Relaxed crystal structures

K2AgAuH6 (I4/mmm), relaxed in HSE06:
{"group": "I4/mmm", "cell": {"a": 5.82, "c": 8.928}, "sites": [["K", "4d", 0, 0.5, 0.25], ["Ag", "2a", 0, 0, 0], ["Au", "2b", 0, 0, 0.5], ["H", "4e", 0, 0, 0.1926], ["H", "8h", 0.3002, 0.3002, 0]]}

Cs2YInH6 (Fm-3m), relaxed in HSE06:
{"group": "Fm-3m", "cell": {"a": 9.56}, "sites": [["Cs", "8c", 0.25, 0.25, 0.25], ["In", "4a", 0, 0, 0], ["Y", "4b", 0.5, 0.5, 0.5], ["H", "24e", 0.2716, 0, 0]]}

Ba2PdPtH6 (I4/mmm), relaxed in HSE06:
{"group": "I4/mmm", "cell": {"a": 5.703, "c": 8.486}, "sites": [["Ba", "4d", 0, 0.5, 0.25], ["Pd", "2a", 0, 0, 0], ["Pt", "2b", 0, 0, 0.5], ["H", "4e", 0, 0, 0.2002], ["H", "8h", 0.2915, 0.2915, 0]]}

Ba2MgPdH6 (Fm-3m), relaxed in HSE06:
{"group": "Fm-3m", "cell": {"a": 8.134}, "sites": [["Ba", "8c", 0.25, 0.25, 0.25], ["Pd", "4a", 0, 0, 0], ["Mg", "4b", 0.5, 0.5, 0.5], ["H", "24e", 0.249, 0, 0]]}

LiBa2CuH6 (Fm-3m), relaxed in HSE06:
{"group": "Fm-3m", "cell": {"a": 7.922}, "sites": [["Ba", "8c", 0.25, 0.25, 0.25], ["Cu", "4a", 0, 0, 0], ["Li", "4b", 0.5, 0.5, 0.5], ["H", "24e", 0.2409, 0, 0]]}

LiBa2AgH6 (P4/mmm), relaxed in r2SCAN:
{"group": "P4/mmm", "cell": {"a": 4.059, "c": 8.158}, "sites": [["Ba", "2h", 0.5, 0.5, 0.2544], ["Ag", "1a", 0, 0, 0], ["Li", "1b", 0, 0, 0.5], ["H", "2f", 0, 0.5, 0], ["H", "2e", 0, 0.5, 0.5], ["H", "2g", 0, 0, 0.2528]]}

LiBa2AgH6 (P4/mmm), relaxed in HSE06:
{"group": "P4/mmm", "cell": {"a": 4.058, "c": 8.156}, "sites": [["Ba", "2h", 0.5, 0.5, 0.2551], ["Ag", "1a", 0, 0, 0], ["Li", "1b", 0, 0, 0.5], ["H", "2f", 0, 0.5, 0], ["H", "2e", 0, 0.5, 0.5], ["H", "2g", 0, 0, 0.2554]]}

LiSr2AgH6 (P4/mmm), relaxed in r2SCAN:
{"group": "P4/mmm", "cell": {"a": 3.893, "c": 7.833}, "sites": [["Sr", "2h", 0.5, 0.5, 0.2565], ["Ag", "1a", 0, 0, 0], ["Li", "1b", 0, 0, 0.5], ["H", "2f", 0, 0.5, 0], ["H", "2e", 0, 0.5, 0.5], ["H", "2g", 0, 0, 0.2575]]}

NaBa2AgH6 (P4/mmm), relaxed in r2SCAN:
{"group": "P4/mmm", "cell": {"a": 4.205, "c": 8.265}, "sites": [["Ba", "2h", 0.5, 0.5, 0.245], ["Ag", "1a", 0, 0, 0], ["Na", "1b", 0, 0, 0.5], ["H", "2f", 0, 0.5, 0], ["H", "2e", 0, 0.5, 0.5], ["H", "2g", 0, 0, 0.2324]]}

K2CuAlH6 (Fm-3m), relaxed in r2SCAN:
{"group": "Fm-3m", "cell": {"a": 7.59}, "sites": [["K", "8c", 0.25, 0.25, 0.25], ["Cu", "4a", 0, 0, 0], ["Al", "4b", 0.5, 0.5, 0.5], ["H", "24e", 0.259, 0, 0]]}

LiBa2AgH6 (P4/mmm), relaxed in HSE06:
{"group": "P4/mmm", "cell": {"a": 5.757, "c": 4.058}, "sites": [["Ba", "2e", 0, 0.5, 0.5], ["Ag", "1a", 0, 0, 0], ["Li", "1c", 0.5, 0.5, 0], ["H", "1b", 0, 0, 0.5], ["H", "1d", 0.5, 0.5, 0.5], ["H", "4j", 0.2535, 0.2535, 0]]}

LiBa2CuH6 (P4/mmm), relaxed in HSE06:
{"group": "P4/mmm", "cell": {"a": 3.973, "c": 7.882}, "sites": [["Ba", "2h", 0.5, 0.5, 0.2463], ["Cu", "1a", 0, 0, 0], ["Li", "1b", 0, 0, 0.5], ["H", "2f", 0, 0.5, 0], ["H", "2e", 0, 0.5, 0.5], ["H", "2g", 0, 0, 0.2312]]}
